Relaxed structures from a DFT study of these cases:
- Ga in place of one Ta atom 1.3 Å below the Al-terminated Al3Ta(110) surface
- Ga in place of one Ta atom 4.0 Å below the Al-terminated Al3Ta(110) surface

They can include metastable forms, forms that only their symmetry keeps from distorting, and reference structures, such as a clean host or a free molecule. Many lattices were held, and may come from another functional. Learned potentials proposed many of the starting structures, and made any amorphous part.

A slab (42 Al, 1 Ga and 11 Ta atoms), relaxed in rev-vdW-DF2 with the first 18 atoms held:
54
Lattice="8.5481 0 0 -4.2741 8.1571 0 0 0 24.4" pbc="T T F"
Al 2.137 1.359 5.5
Al 6.411 1.359 5.5
Al -2.137 4.079 5.5
Al 2.137 4.079 5.5
Al -2.137 6.798 5.5
Al 2.137 6.798 5.5
Ta 0 0 6.859
Al 4.274 0 6.859
Al 0 2.719 6.859
Ta 4.274 2.719 6.859
Ta 0 5.438 6.859
Al 4.274 5.438 6.859
Al 2.137 1.359 8.219
Al 6.411 1.359 8.219
Al -2.137 4.079 8.219
Al 2.137 4.079 8.219
Al -2.137 6.798 8.219
Al 2.137 6.798 8.219
Ta 4.274 0.007 9.597
Ta 0 2.712 9.597
Al 4.274 2.727 9.582
Al 0 5.438 9.597
Ta 4.274 5.438 9.626
Al 4.274 8.149 9.582
Al 2.137 1.359 10.934
Al 6.411 1.36 10.934
Al 2.147 4.085 10.947
Al 6.401 4.085 10.948
Al -2.147 6.791 10.948
Al 2.147 6.791 10.947
Al 4.274 0.007 12.298
Al 0 2.713 12.298
Ta 4.274 2.732 12.287
Ta 0 5.438 12.333
Ta 4.274 8.145 12.286
Al 4.274 5.439 12.498
Al 2.137 1.36 13.616
Al 6.411 1.36 13.617
Al 2.149 4.061 13.668
Al 6.399 4.06 13.669
Al -2.149 6.816 13.67
Al 2.149 6.816 13.668
Ta 0.001 2.729 14.978
Ta 0 8.147 14.978
Al 4.273 2.78 15.167
Al 0.002 5.438 15.161
Al 4.273 8.095 15.167
Ga 4.276 5.437 15.936
Al 2.136 1.359 16.249
Al 6.411 1.361 16.249
Al -1.992 4.062 16.462
Al 1.996 4.061 16.459
Al -1.993 6.815 16.461
Al 1.998 6.816 16.458

A slab (42 Al, 1 Ga and 11 Ta atoms), relaxed in rev-vdW-DF2 with the first 18 atoms held:
54
Lattice="8.5481 0 0 -4.2741 8.1571 0 0 0 24.4" pbc="T T F"
Al 2.137 1.359 5.5
Al 6.411 1.359 5.5
Al -2.137 4.079 5.5
Al 2.137 4.079 5.5
Al -2.137 6.798 5.5
Al 2.137 6.798 5.5
Ta 0 0 6.859
Al 4.274 0 6.859
Al 0 2.719 6.859
Ta 4.274 2.719 6.859
Ta 0 5.438 6.859
Al 4.274 5.438 6.859
Al 2.137 1.359 8.219
Al 6.411 1.359 8.219
Al -2.137 4.079 8.219
Al 2.137 4.079 8.219
Al -2.137 6.798 8.219
Al 2.137 6.798 8.219
Ta 4.274 0 9.643
Ta 0 2.702 9.622
Al 4.273 2.724 9.582
Al -0.001 5.434 9.582
Ta 4.274 5.456 9.622
Al 0 0 9.693
Al 2.129 1.385 10.929
Al 6.418 1.385 10.929
Al -2.145 6.774 10.929
Al 2.144 6.773 10.929
Al -2.137 4.079 10.956
Al 2.137 4.079 10.956
Al 4.273 0.001 12.33
Al 0 2.677 12.328
Ta 4.274 2.697 12.308
Ta 0 5.461 12.308
Al 4.274 5.481 12.328
Ga 4.274 8.156 13.207
Al 2.203 1.407 13.723
Al 6.344 1.407 13.723
Al -2.138 4.079 13.666
Al 2.136 4.079 13.665
Al -2.07 6.75 13.723
Al 2.069 6.75 13.724
Ta 4.274 0.001 15.015
Ta 0 2.663 15.044
Ta 4.274 5.496 15.044
Al 4.274 2.772 15.254
Al -0.001 5.387 15.255
Al -0.001 0.001 15.877
Al -2.138 4.08 16.328
Al 2.136 4.079 16.327
Al 2.201 1.381 16.362
Al 6.346 1.382 16.363
Al -2.073 6.777 16.363
Al 2.072 6.777 16.363
